Relaxed structures from a DFT study of interstitial Ru in GaAl7N8 (Cm)

They can include metastable forms and reference structures, such as a clean host or a free molecule. Learned potentials proposed many of the starting structures, and made any amorphous part.

A periodic cell (Al56Ga8N64Ru, charge -2), relaxed in r2SCAN:
129
Lattice="-10.0192 -6.2314 0.0014 10.0192 -6.2314 -0.0014 -0.0004 -6.2314 10.7936" pbc="T T T"
Ga 0.02 -12.439 0.034
N -1.903 -9.338 0.018
N 3.087 -9.332 0.001
Ga 0.019 -6.253 0.043
Ga -4.984 -3.111 0
N -1.854 -3.117 0.004
Al 0.045 -3.114 0.029
N 3.038 -3.091 -0.001
Al 0.014 -9.343 0.061
N 5.722 -7.731 0.836
Al -2.528 -10.91 0.894
N 0.643 -10.875 0.947
Al 2.531 -10.891 0.916
Al -2.531 -7.771 0.904
Al 2.547 -7.759 0.895
Al 7.591 -7.782 0.875
N -4.421 -7.746 0.919
N -4.307 -4.71 0.864
Al -2.435 -4.675 0.891
Al 2.539 -4.661 0.924
N 5.604 -4.693 0.905
N 0.622 -1.585 0.947
Al -7.49 -7.754 0.95
N 0.663 -7.817 0.961
N 0.632 -4.644 0.952
N 3.379 -7.582 2.549
N -1.986 -11.019 2.63
N 3.334 -10.939 2.577
N -1.967 -7.665 2.635
Al 5.218 -7.627 2.603
Al -4.862 -4.762 2.631
Al -4.948 -10.852 2.726
Al -0.066 -10.944 2.705
Al -4.98 -7.784 2.737
Al -0.035 -7.773 2.716
N 8.105 -7.816 2.7
N -6.899 -7.717 2.742
Al 0.025 -4.674 2.728
N -1.893 -4.649 2.712
N 3.143 -4.636 2.715
Al 0.008 -1.588 2.721
Al 3.385 -9.201 3.427
N -0.279 -9.338 3.528
N 5.548 -9.312 3.548
Al -2.459 -12.466 3.624
N 0.538 -12.534 3.615
Al -7.465 -9.302 3.609
N -4.338 -9.32 3.61
Al -2.211 -9.34 3.593
Al 7.514 -9.344 3.589
N -4.342 -6.23 3.606
Al -2.474 -6.22 3.618
N 0.616 -6.22 3.607
Al 2.534 -6.241 3.576
N 5.692 -6.176 3.607
N 0.643 -3.129 3.577
Al 2.462 -12.263 3.672
Ru 1.53 -9.813 4.33
N -1.901 -12.463 5.426
Al 0.004 -12.455 5.428
Ga 5.007 -12.459 5.42
N -6.882 -9.369 5.411
N 3.355 -9.373 5.446
Ga -10.003 -9.341 5.406
Al -4.946 -9.347 5.389
N 8.056 -9.347 5.393
N 3.051 -6.257 5.387
Ga 4.999 -6.251 5.409
N -1.881 -6.236 5.415
Al 0.022 -6.225 5.418
N 3.095 -12.525 5.452
Al 5.162 -9.361 5.474
N -2.081 -9.344 5.538
Ga -0.168 -9.276 5.694
Al 2.446 -7.879 6.196
Al 2.528 -14.057 6.314
Al -2.461 -14.006 6.327
N 0.624 -14.007 6.344
Al -7.494 -10.92 6.297
N -4.421 -10.898 6.343
Al 2.46 -10.927 6.252
N 5.71 -10.902 6.35
Al 7.575 -10.923 6.324
N 5.688 -7.806 6.344
N 0.624 -4.688 6.337
Al -2.532 -10.931 6.357
N -4.41 -7.809 6.352
Al -2.538 -7.761 6.353
N 0.522 -11.04 6.492
N 0.565 -7.64 6.473
Al 0.032 -17.133 8.126
N -1.875 -14.02 8.118
Al 0.025 -14.02 8.126
N 3.105 -14.033 8.119
Al 5 -14.017 8.109
N -6.913 -10.905 8.105
Al -5.016 -10.909 8.108
N 3.106 -10.895 8.083
Al 5.001 -10.895 8.088
N 8.153 -10.9 8.117
N -1.913 -7.772 8.146
N 3.1 -7.803 8.059
Al 4.993 -7.798 8.087
N -1.933 -10.921 8.159
Al -0.034 -10.938 8.203
Al -0.014 -7.75 8.195
Al -2.476 -15.575 9.009
N 0.603 -15.577 9.037
Al 2.503 -15.582 9.007
Al -7.493 -12.482 8.982
N -4.428 -12.478 8.994
Al -2.524 -12.479 9.009
N 0.633 -12.485 9.02
Al 2.521 -12.448 8.982
N 5.604 -12.447 8.983
Al 7.505 -12.446 8.999
N -4.389 -9.346 8.957
Al -2.497 -9.345 9.013
N 0.588 -9.345 9.03
Al 2.494 -9.342 8.974
N 5.641 -9.344 8.955
N 0.64 -6.207 9.013
N -6.91 -12.454 10.78
Al -5.014 -12.462 10.787
N -1.931 -12.468 10.784
N 3.116 -12.433 10.768
Al 5.011 -12.439 10.77
N 8.09 -12.448 10.774
Ga 4.988 -9.332 10.788

A periodic cell (Al28Ga4N32Ru, charge -2), relaxed in r2SCAN:
65
Lattice="-5.0094 -6.2314 -5.3961 5.0094 -6.2314 5.3961 -5.0098 -6.2314 5.3975" pbc="T T T"
Al -5.012 -7.747 -2.722
N -4.407 -9.298 -1.851
Al -7.464 -9.34 -1.78
Al -2.526 -9.174 -1.812
N -4.443 -6.212 -1.776
Al -2.541 -6.191 -1.757
Al -2.508 -3.238 -1.771
Ga -9.892 -12.347 -0.082
N -6.802 -12.444 0.03
N -6.924 -9.345 -0.013
Ga -5.004 -9.302 0.001
N -1.903 -9.163 0.04
N -1.944 -6.192 0.023
Ga 0.005 -6.231 0.014
N -1.898 -3.132 0.026
Al 0.012 -3.068 0.019
Al -4.789 -12.493 0.06
Al -7.4 -10.903 0.931
Al -2.596 -10.871 0.928
N 0.617 -7.832 0.898
N -4.432 -7.717 0.936
Al -2.546 -7.718 0.93
Al -2.474 -4.668 0.935
N 0.627 -4.62 0.915
N 0.629 -1.525 0.906
N -4.482 -10.842 0.988
N 0.761 -10.814 1.004
Al -0.08 -7.884 2.631
N -1.88 -14.018 2.726
N -6.944 -13.878 2.726
Al -5.026 -10.885 2.749
N -1.907 -10.896 2.697
Al 0.001 -10.901 2.692
N -1.915 -7.824 2.675
Al -5.037 -7.725 2.737
Al 0.058 -4.667 2.703
N -1.835 -4.632 2.7
Al -5.062 -14.041 2.767
N -6.89 -10.949 2.753
N 0.4 -6.33 3.513
N -4.147 -6.249 3.469
N -4.308 -15.522 3.628
N -4.382 -12.452 3.57
Al -2.495 -12.459 3.592
N 0.609 -9.359 3.591
N -4.447 -9.319 3.614
Al -2.56 -9.329 3.553
Al 2.207 -6.79 3.635
Al -2.307 -6.232 3.612
Ru 3.333 -5.062 4.27
N -2.01 -9.3 5.305
Al -5.014 -15.637 5.382
N -1.919 -12.447 5.412
Al -0.017 -12.441 5.419
Ga -0.085 -9.392 5.424
N 2.327 -6.408 5.497
Al -2.516 -14.054 6.266
N 0.666 -10.946 6.292
Al -2.493 -10.84 6.278
Al -2.454 -7.744 6.298
N 0.484 -7.893 6.418
Al 2.381 -7.918 6.406
N -1.703 -10.382 7.824
N -1.928 -14.264 8.022
Al 0.113 -10.866 8.101

A periodic cell (Al56Ga8N64Ru, charge -2), relaxed in r2SCAN:
129
Lattice="-10.0192 -6.2314 0.0014 10.0192 -6.2314 -0.0014 -0.0004 -6.2314 10.7936" pbc="T T T"
N 8.083 -6.252 -0.002
Ga 0.001 -6.241 0.017
N 3.111 -6.242 0.031
Al 5.022 -6.23 0.017
Ga -5.016 -3.12 0
N -1.9 -3.13 0.013
Al 0.012 -3.134 0.029
Al -2.468 -10.912 0.893
N 0.633 -10.889 0.913
Al 2.529 -10.929 0.885
N 0.607 -7.858 0.898
Al -7.472 -7.793 0.9
N -4.409 -7.755 0.9
Al -2.527 -7.808 0.886
Al 2.501 -7.84 0.862
N 5.621 -7.77 0.918
Al 7.514 -7.802 0.917
N -4.394 -4.715 0.916
Al -2.498 -4.682 0.924
N 0.628 -4.657 0.936
N 5.688 -4.706 0.877
Al 2.535 -4.633 0.895
N 0.646 -1.601 0.923
N 3.303 -4.159 2.436
N 3.099 -8.049 2.603
Al -0.097 -7.88 2.638
N 3.142 -10.966 2.676
Al -4.914 -10.871 2.688
N -1.84 -10.892 2.68
Al 0.03 -10.922 2.689
Al -4.983 -7.787 2.705
N -1.941 -7.83 2.66
Al 4.993 -7.758 2.714
N 8.174 -7.819 2.682
N -6.885 -7.66 2.686
Al -4.974 -4.687 2.706
N -1.884 -4.665 2.704
Al 0.035 -4.694 2.724
Al 0.024 -1.569 2.691
N 5.825 -6.266 3.448
N 0.396 -6.351 3.513
Al -2.385 -12.475 3.57
N 0.606 -12.467 3.606
Al 2.515 -12.444 3.612
Al 2.537 -9.49 3.598
Al -2.492 -9.357 3.598
N 0.64 -9.374 3.561
N -4.326 -9.293 3.601
N 5.605 -9.343 3.591
Al 7.512 -9.346 3.589
Al -7.509 -9.173 3.594
Al 2.209 -6.801 3.611
N -4.334 -6.226 3.564
Al -2.414 -6.246 3.62
N 0.614 -3.096 3.57
Ru 3.298 -5.08 4.259
Ga -4.933 -12.358 5.312
Ga -0.014 -15.549 5.402
N -1.862 -12.46 5.4
Al 0.024 -12.47 5.411
N 3.074 -12.426 5.405
Al -4.999 -9.377 5.382
N -1.932 -9.361 5.385
Ga -0.018 -9.401 5.398
N 3.112 -9.397 5.404
Al 5.029 -9.332 5.394
N 8.048 -9.331 5.394
N -6.887 -9.164 5.441
Al 0.226 -6.277 5.442
Ga -4.974 -6.244 5.396
N -1.833 -6.242 5.419
N 2.315 -6.422 5.477
Al -2.514 -14.003 6.29
N 0.624 -13.966 6.34
Al 2.52 -13.959 6.34
N 0.635 -10.967 6.342
Al -7.606 -10.873 6.314
Al -2.447 -10.899 6.318
Al 2.524 -10.919 6.325
N 5.644 -10.864 6.321
Al 7.557 -10.928 6.293
N -4.355 -7.819 6.327
Al -2.458 -7.784 6.302
N 5.61 -7.777 6.293
N -4.275 -10.819 6.38
N 0.499 -7.911 6.42
Al 2.399 -7.93 6.379
N 0.517 -4.628 6.372
N -1.899 -14.016 8.092
Al 0.002 -14.019 8.103
N 3.123 -14.011 8.129
N -6.912 -10.909 8.08
Al -5.006 -10.903 8.07
N -1.861 -10.918 8.121
Al 0.022 -10.919 8.12
N 3.117 -10.909 8.11
Al 5.027 -10.904 8.096
N 8.095 -10.916 8.119
Al 9.984 -10.908 8.116
Al -4.989 -7.798 8.089
N -1.933 -7.802 8.136
N 3.111 -7.818 8.102
Al 5.003 -7.781 8.07
Al -0.052 -7.829 8.153
N 5.632 -9.334 8.939
N 0.612 -6.247 8.949
Al -2.504 -15.578 8.984
N 0.59 -15.582 8.991
Al 2.498 -15.592 8.962
Al -7.507 -12.473 8.959
N -4.418 -12.461 8.982
Al -2.514 -12.464 8.987
N 0.641 -12.475 8.977
Al 2.54 -12.466 9.024
N 5.593 -12.466 9.003
Al 7.488 -12.472 9
N -4.392 -9.36 8.968
Al -2.502 -9.367 9.007
N 0.592 -9.372 9.031
Al 2.494 -9.35 8.986
N 3.054 -15.614 10.747
N 3.055 -9.322 10.724
N -1.892 -15.583 10.776
Al 0.008 -15.602 10.774
N -6.911 -12.467 10.759
Al -5.012 -12.464 10.775
N -1.959 -12.471 10.791
Ga 4.993 -9.362 10.79
Ga 0.013 -6.257 10.792

A periodic cell (Al28Ga4N32Ru, charge -2), relaxed in r2SCAN:
65
Lattice="-5.0094 -6.2314 -5.3961 5.0094 -6.2314 5.3961 -5.0098 -6.2314 5.3975" pbc="T T T"
Al -5.081 -7.992 -2.631
N -3.973 -9.36 -1.835
Al -2.119 -9.337 -1.771
N -4.451 -6.319 -1.816
Al -2.561 -6.233 -1.824
Al -2.488 -3.128 -1.838
Ru -5.988 -10.152 -1.644
Al -5.027 -12.276 -0.124
N -6.969 -12.479 0.031
N -1.912 -12.46 0.007
Al -5.01 -6.306 -0.039
N -1.972 -6.177 -0.008
Ga -0.027 -6.197 -0.009
Al 0.001 -3.155 0.034
N -1.926 -3.109 -0.022
Ga -4.687 -9.367 0.067
N -1.783 -9.335 0.107
Ga -0.007 -0.078 0.067
Al -7.592 -10.909 0.876
Al -2.401 -7.763 0.933
Al -2.619 -4.634 0.87
N -4.241 -10.982 1.044
N 0.537 -10.971 0.986
Al -2.385 -10.906 0.951
N -4.296 -7.731 0.968
N 0.529 -7.717 0.978
N 0.577 -1.662 0.97
Al -5.095 -13.89 2.595
N -2.045 -13.914 2.631
Al 0.709 -4.768 2.605
N -6.926 -13.939 2.664
Al -0.01 -10.958 2.746
N -6.911 -10.909 2.671
Al -5.003 -10.902 2.716
Al -4.984 -7.832 2.7
Al 0.016 -7.772 2.74
N -2.72 -4.579 2.69
N -1.88 -10.86 2.774
N -1.883 -7.732 2.754
N -4.792 -15.468 3.541
Al -2.937 -15.332 3.512
N 0.636 -9.371 3.52
N -4.414 -12.45 3.57
Al -2.526 -12.415 3.588
N -4.415 -9.358 3.616
Al -2.517 -9.305 3.608
N 0.845 -6.372 3.601
N -4.478 -6.322 3.625
Al 2.697 -6.311 3.595
Al -2.559 -6.181 3.624
N -2.65 -15.552 5.35
Ga -0.016 -9.277 5.341
N -1.882 -12.533 5.361
N -1.94 -9.299 5.381
Al -4.835 -15.571 5.47
N -4.198 -10.902 6.165
Al -2.316 -10.923 6.209
N 0.482 -10.937 6.166
N 0.566 -7.686 6.239
Al 2.447 -7.748 6.25
Al -2.588 -14.004 6.295
Al -2.554 -7.793 6.322
N -1.842 -14.09 8.029
N -1.84 -10.983 8.041
Al 0.201 -10.941 8.054

A periodic cell (Al56Ga8N64Ru, charge -2), relaxed in r2SCAN:
129
Lattice="-10.0192 -6.2314 0.0014 10.0192 -6.2314 -0.0014 -0.0004 -6.2314 10.7936" pbc="T T T"
Al 0.034 -9.37 0.009
N -6.928 -6.272 0.016
Al -5.029 -6.247 0
N -1.923 -6.191 0.023
N -1.886 -3.113 0.007
Al 0.019 -3.148 0.027
Ga 0.015 -0.04 0.04
N -4.481 -4.708 0.821
N 0.816 -4.69 0.755
Al 2.671 -4.692 0.813
Al -2.458 -10.888 0.903
N 0.637 -10.896 0.933
Al 2.55 -10.932 0.937
Al -7.522 -7.817 0.94
Al -2.448 -7.759 0.928
N 0.624 -7.834 0.906
Al 2.51 -7.791 0.879
N 5.627 -7.755 0.887
Al 7.516 -7.764 0.868
N -4.341 -7.743 0.932
N 5.659 -4.703 0.906
Al -2.575 -4.635 0.914
N 0.604 -1.636 0.965
N 3.107 -7.787 2.636
Al 4.95 -7.713 2.639
N 7.999 -7.643 2.64
Al 0.612 -4.8 2.574
N 3.166 -10.964 2.703
Al -4.95 -10.9 2.688
Al 0.05 -10.948 2.721
N -1.864 -10.846 2.701
N -6.836 -7.804 2.688
Al -4.972 -7.789 2.705
Al 0.081 -7.83 2.715
N -1.841 -7.748 2.72
Al -4.811 -4.687 2.704
N 3.172 -4.721 2.661
N -2.706 -4.572 2.72
Al -0.088 -1.745 2.769
Al 7.121 -9.071 3.542
N 0.585 -12.545 3.591
Al 2.513 -12.499 3.581
Al -2.481 -12.383 3.6
Al -7.301 -9.354 3.622
N -4.38 -9.356 3.6
N 0.702 -9.398 3.557
Al 2.663 -9.381 3.602
Al -2.463 -9.303 3.599
N 5.295 -9.227 3.583
N 0.807 -6.374 3.596
N -4.427 -6.315 3.633
Al 2.634 -6.298 3.622
Al -2.518 -6.183 3.624
N 5.636 -6.203 3.568
N 0.946 -3.149 3.551
Ru -1.001 -3.953 3.771
Al 0.01 -6.091 5.312
Al 0.031 -12.49 5.391
N 3.03 -12.483 5.404
Ga -4.976 -12.429 5.421
N -1.885 -12.45 5.408
N -6.802 -9.363 5.449
Al -4.918 -9.345 5.427
N -1.917 -9.339 5.399
Ga 0.061 -9.321 5.385
N 3.137 -9.341 5.441
N 7.438 -9.279 5.388
Ga -5.042 -6.266 5.422
N -1.911 -6.242 5.436
N 3.125 -6.23 5.412
Ga -9.78 -9.39 5.5
Al 5.149 -9.318 5.455
Al -2.567 -13.972 6.332
Al 2.56 -14.035 6.318
Al -2.443 -10.895 6.316
N 0.627 -10.943 6.316
Al 2.533 -10.894 6.3
Al 7.455 -10.889 6.262
N -4.353 -7.831 6.348
Al -2.463 -7.783 6.317
Al 2.522 -7.789 6.302
N 0.622 -7.707 6.299
N 0.672 -13.983 6.366
Al -7.4 -10.929 6.351
N -4.33 -10.859 6.351
N 5.548 -10.941 6.362
N 5.563 -7.723 6.403
N 0.782 -4.765 6.45
Al -5.031 -14.002 8.136
N -1.876 -13.999 8.107
Al 0.016 -14.031 8.11
N 3.15 -14.04 8.11
Al -9.99 -10.928 8.127
N -6.836 -10.915 8.15
Al -4.95 -10.905 8.129
N -1.867 -10.906 8.115
Al 0.036 -10.908 8.096
N 3.105 -10.904 8.119
Al 5 -10.909 8.113
N 8.148 -10.886 8.061
Al -4.969 -7.794 8.105
N -1.867 -7.784 8.108
Al 0.032 -7.777 8.08
N 3.097 -7.788 8.12
N 0.645 -12.481 8.942
N 5.655 -9.343 8.948
Al -2.465 -15.571 8.976
N 0.611 -15.588 9.004
Al 2.515 -15.594 8.993
Al -7.501 -12.468 9.018
N -4.388 -12.47 9.021
Al -2.49 -12.453 9.015
Al 2.536 -12.478 8.98
N 5.642 -12.458 8.983
Al 7.544 -12.442 8.957
N -4.344 -9.336 8.96
Al -2.452 -9.338 9.005
N 0.6 -9.342 8.996
Al 2.497 -9.343 8.997
N 0.63 -6.245 8.999
N -1.879 -15.559 10.79
N 3.035 -15.589 10.788
Ga 4.979 -15.573 10.771
Ga -4.951 -15.55 10.789
Ga 0.02 -12.476 10.774
N 3.179 -12.502 10.751
Al 5.067 -12.469 10.763
N 8.078 -12.438 10.76
N 3.125 -9.325 10.776

A periodic cell (Al56Ga8N64Ru, charge -1, atomic moments summing to 0.9 μB), relaxed in r2SCAN:
129
Lattice="-10.0192 -6.2314 0.0014 10.0192 -6.2314 -0.0014 -0.0004 -6.2314 10.7936" pbc="T T T"
Ga 4.993 -9.367 0.031
N -1.899 -9.341 0.001
Al 5.006 -6.239 0.008
N 8.051 -6.234 0.004
N -1.913 -3.128 0.009
Al 2.482 -10.88 0.839
Al -7.541 -7.788 0.843
N -4.376 -7.774 0.841
Al -2.52 -10.896 0.892
N 0.593 -10.859 0.879
Al -2.49 -7.786 0.897
N 0.619 -7.81 0.912
Al 2.511 -7.777 0.897
N 5.606 -7.762 0.927
Al 7.496 -7.801 0.899
N -4.416 -4.71 0.937
Al -2.525 -4.676 0.922
Al 2.508 -4.672 0.898
N 5.61 -4.714 0.908
N 0.618 -4.64 0.916
N 0.589 -1.596 0.879
Al -0.064 -10.864 2.639
N 3.043 -10.844 2.606
Al -4.966 -7.874 2.581
N -6.953 -7.803 2.595
Al -0.058 -1.584 2.645
N -1.934 -10.887 2.67
N -1.864 -7.802 2.685
Al 0.018 -7.787 2.69
N 3.115 -7.771 2.694
Al 5.02 -7.809 2.716
N 8.076 -7.825 2.682
Al -5.063 -4.745 2.732
N -1.877 -4.674 2.699
Al 0.009 -4.666 2.693
N 3.119 -4.677 2.689
Al 5.027 -4.711 2.698
N 0.415 -12.452 3.449
Al 2.26 -12.362 3.409
N -4.281 -6.307 3.358
N -4.384 -9.399 3.545
N 0.628 -9.347 3.539
N 0.626 -3.104 3.534
Al -2.444 -12.466 3.603
N 5.584 -9.392 3.605
Al 7.488 -9.372 3.586
Al -7.498 -9.328 3.57
Al -2.507 -9.345 3.575
Al 2.522 -9.336 3.578
N 5.655 -6.256 3.557
Al -2.467 -6.243 3.583
N 0.598 -6.226 3.593
Al 2.506 -6.221 3.586
Ru -5.937 -6.857 4.514
N 2.304 -12.441 5.34
Al 0.213 -12.455 5.381
Ga -4.995 -12.426 5.39
N -1.843 -12.444 5.39
N 3.119 -9.355 5.391
N -6.947 -9.341 5.393
N -1.927 -9.343 5.361
Ga 0.001 -9.333 5.373
Al 5.035 -9.344 5.414
N 8.09 -9.317 5.364
Al -5.002 -9.221 5.364
N -1.908 -6.214 5.425
Al 0.019 -6.224 5.394
N 3.057 -6.226 5.385
Ga 0.006 -3.113 5.369
Ga 5.436 -12.359 6.023
Al -2.464 -13.979 6.283
Al 2.422 -14.019 6.33
Al -7.508 -10.897 6.289
Al -2.482 -10.903 6.276
Al 2.444 -10.89 6.291
N -4.393 -10.823 6.287
Al 2.523 -7.791 6.285
N 5.641 -7.786 6.305
N 0.623 -7.742 6.313
N 0.61 -4.708 6.315
N 0.528 -14.061 6.374
N 0.544 -10.846 6.366
Al 7.667 -10.823 6.355
Al -2.364 -7.832 6.356
N 5.833 -10.631 6.536
N -4.172 -7.959 6.543
Al -4.988 -14.002 8.084
N -1.927 -14.006 8.111
Al -0.037 -14.019 8.116
N 3.119 -14.013 8.097
Al -9.97 -10.897 8.115
N -6.903 -10.883 8.08
Al -4.994 -10.877 8.069
N -1.927 -10.894 8.102
Al -0.036 -10.888 8.104
N 3.13 -10.899 8.075
Al 0.054 -7.784 8.112
N 3.122 -7.794 8.079
Al 5.017 -14.059 8.176
N 8.189 -10.898 8.151
Al 5.019 -10.833 8.196
N -1.82 -7.781 8.154
N 0.614 -12.451 8.946
Al -2.489 -15.565 9.004
N 0.603 -15.562 8.999
Al 2.497 -15.561 8.974
Al -7.469 -12.453 8.97
Al 2.512 -12.453 8.975
Al 7.535 -12.459 8.996
N -4.432 -12.438 8.979
Al -2.534 -12.446 8.989
N 5.615 -12.448 9.003
N -4.389 -9.366 9.017
N 0.603 -9.351 9
Al 2.495 -9.35 8.966
Al -2.497 -9.34 9.004
N 5.639 -9.298 9.002
N 0.664 -6.224 8.954
Al -0.001 -15.562 10.78
N 3.045 -15.555 10.762
N -6.916 -12.453 10.768
Al -5.009 -12.452 10.783
N -1.961 -12.453 10.788
Ga -0.008 -12.453 10.784
N 3.102 -12.456 10.779
Ga 10.003 -12.459 10.773
Al -0.011 -9.356 10.781
N 3.042 -9.356 10.759
Ga 4.988 -9.352 10.792

A periodic cell (Al56Ga8N64Ru, charge -1, atomic moments summing to 0.9 μB), relaxed in r2SCAN:
129
Lattice="-10.0192 -6.2314 0.0014 10.0192 -6.2314 -0.0014 -0.0004 -6.2314 10.7936" pbc="T T T"
Ga 4.986 -9.289 0.001
N 3.107 -6.242 0.016
Al 5.036 -6.218 0.014
N -1.89 -3.164 0.027
Al 0.042 -3.106 0.029
Ga 0.055 -0.067 0.019
Al -1.473 -8.049 0.754
Al -2.446 -10.928 0.88
Al 2.548 -10.915 0.937
N 0.529 -7.88 0.888
Al -7.265 -7.788 0.92
Al 2.495 -7.78 0.905
Al 7.542 -7.828 0.913
N 5.635 -7.731 0.934
Al 2.534 -4.666 0.925
N 5.666 -4.706 0.922
N -4.468 -4.607 0.927
N 0.708 -1.614 0.938
N 0.687 -10.951 0.973
N -5.267 -7.766 0.954
Al -2.538 -4.762 0.953
N 0.658 -4.629 0.971
Ru -3.411 -7.248 1.291
Al -4.974 -10.879 2.709
N -1.886 -10.885 2.688
Al 0.012 -10.902 2.714
N 3.118 -10.906 2.731
Al 5.01 -10.896 2.727
Al -9.963 -7.789 2.696
N -1.704 -7.799 2.724
N 3.1 -7.779 2.696
Al 5.025 -7.774 2.706
N 8.148 -7.782 2.705
Al -0.005 -4.667 2.725
N 3.146 -4.657 2.714
N -1.881 -4.632 2.736
Al 0.137 -7.785 2.803
N -7.028 -7.775 2.855
Al -5.14 -7.776 2.867
Al -2.523 -9.303 3.534
Al -2.54 -6.242 3.506
Al -2.465 -12.452 3.593
N 0.565 -12.444 3.627
Al 2.458 -12.438 3.65
Al -7.531 -9.356 3.644
N 0.682 -9.369 3.588
Al 2.561 -9.354 3.622
N 5.605 -9.319 3.616
Al 7.521 -9.326 3.602
N 0.661 -6.205 3.612
Al 2.546 -6.203 3.605
N 5.648 -6.221 3.565
N 0.608 -3.128 3.587
N -4.43 -9.353 3.659
N -4.458 -6.178 3.678
Ga -4.984 -12.456 5.411
N -1.905 -12.461 5.409
Al -0.003 -12.457 5.412
N 3.022 -12.439 5.448
N -6.914 -9.354 5.435
Al -5.007 -9.349 5.435
N -1.959 -9.349 5.37
Ga -0.014 -9.348 5.401
N 3.127 -9.337 5.417
Al 5.035 -9.334 5.42
N 8.058 -9.338 5.409
Ga 10.006 -9.348 5.405
N -1.91 -6.241 5.354
Al -0.008 -6.234 5.385
N 3.083 -6.234 5.4
Ga 4.973 -12.428 5.471
Al -2.491 -14.014 6.325
N 0.616 -13.985 6.318
Al 2.508 -14.019 6.312
Al -7.506 -10.911 6.302
N -4.376 -10.866 6.329
Al -2.493 -10.901 6.306
N 0.609 -10.926 6.33
Al 2.503 -10.88 6.328
Al 7.517 -10.925 6.273
N -4.394 -7.812 6.335
Al -2.503 -7.785 6.278
N 0.619 -7.755 6.314
Al 2.518 -7.786 6.31
N 5.638 -7.811 6.344
N 0.621 -4.721 6.297
N 5.635 -10.847 6.353
Al -5 -14.018 8.126
N -1.862 -14.031 8.115
Al 0.035 -14.026 8.092
N 3.157 -14.01 8.094
N -6.876 -10.91 8.072
Al -4.984 -10.901 8.092
N -1.901 -10.934 8.107
Al -0.008 -10.905 8.097
N 3.139 -10.89 8.098
Al 5.038 -10.882 8.118
N 8.131 -10.939 8.051
Al -4.969 -7.779 8.107
N -1.907 -7.809 8.084
Al -0.011 -7.8 8.09
N 3.112 -7.795 8.103
Al 0.001 -4.7 8.058
N 0.697 -15.606 8.887
Al 2.572 -15.582 8.938
N 0.686 -12.46 8.924
N 0.607 -6.24 8.937
Al -2.442 -15.612 8.981
Al -2.51 -12.5 9.039
Al 2.574 -12.451 8.982
N 5.62 -12.451 9.009
Al 7.537 -12.478 8.988
Al -7.523 -12.45 8.969
N -4.41 -12.443 8.978
Al -2.473 -9.37 9.019
N 0.575 -9.353 8.99
Al 2.481 -9.354 8.991
N -4.383 -9.34 8.969
N 5.682 -9.342 8.97
N -1.589 -15.848 10.631
Al 0.271 -15.787 10.669
N -6.991 -12.364 10.724
Al -5.099 -12.371 10.749
Ga 0.124 -12.349 10.742
N 3.014 -9.432 10.74
N 2.995 -15.555 10.784
N -1.783 -12.468 10.774
N 8.097 -12.518 10.788
Ga 5.016 -9.361 10.789

A periodic cell (Al28Ga4N32Ru, charge -1, atomic moments summing to 0.9 μB), relaxed in r2SCAN:
65
Lattice="-5.0094 -6.2314 -5.3961 5.0094 -6.2314 5.3961 -5.0098 -6.2314 5.3975" pbc="T T T"
Al -5.026 -7.754 -2.757
Al -2.721 -9.423 -2.302
N -4.529 -9.376 -1.964
Al -7.471 -9.338 -1.807
N -4.419 -6.228 -1.82
Al -2.537 -6.204 -1.844
Al -2.484 -3.11 -1.795
Ru -1.605 -8.209 -0.915
N -6.871 -12.402 -0.032
Al -4.978 -12.441 -0.013
N -1.951 -12.424 -0.008
N -6.907 -9.336 0.001
Ga -4.927 -9.326 -0.046
Al -4.963 -6.223 -0.008
N -1.9 -3.089 -0.003
N -1.994 -6.153 0.06
N -1.616 -9.363 0.771
Al -7.425 -10.899 0.924
N -4.366 -10.913 0.907
N 0.616 -4.661 0.869
Al -2.531 -4.619 0.906
N 0.595 -1.577 0.855
Al -2.47 -10.916 1.01
N 0.732 -10.931 0.96
N 0.761 -7.761 0.997
N -4.431 -7.742 0.967
Al -2.559 -7.751 1.112
N -6.943 -13.939 2.438
Al -0.057 -4.735 2.627
Al -4.985 -13.997 2.713
N -1.895 -14.019 2.67
N -6.861 -10.888 2.722
Al -4.966 -10.885 2.695
Al -0.002 -10.888 2.693
Al -5.014 -7.773 2.741
Al 0.001 -7.787 2.703
N -1.919 -4.656 2.677
N -1.872 -10.967 2.809
N -1.894 -7.699 2.849
N -4.316 -12.419 3.516
N -4.343 -15.609 3.597
Al -2.459 -12.502 3.61
Al -2.483 -9.351 3.561
N -4.389 -9.331 3.583
N 0.632 -9.343 3.562
N -4.399 -6.198 3.556
Al -2.51 -6.151 3.621
N 0.605 -6.216 3.588
Al 2.494 -6.223 3.58
Ga -5.013 -12.532 5.338
Ga -5.016 -18.65 5.385
N -1.843 -12.503 5.372
Al -5.007 -9.358 5.37
N -1.963 -9.359 5.363
Ga -0.015 -9.323 5.393
Al -4.839 -15.578 5.545
Al -2.524 -7.739 6.143
Al -2.505 -10.97 6.182
Al -2.404 -14.008 6.335
N 0.598 -10.907 6.306
Al 2.512 -7.769 6.284
N 0.63 -7.74 6.304
N -1.916 -10.992 7.957
N -1.873 -14.018 8.146
Al -0.012 -10.875 8.092
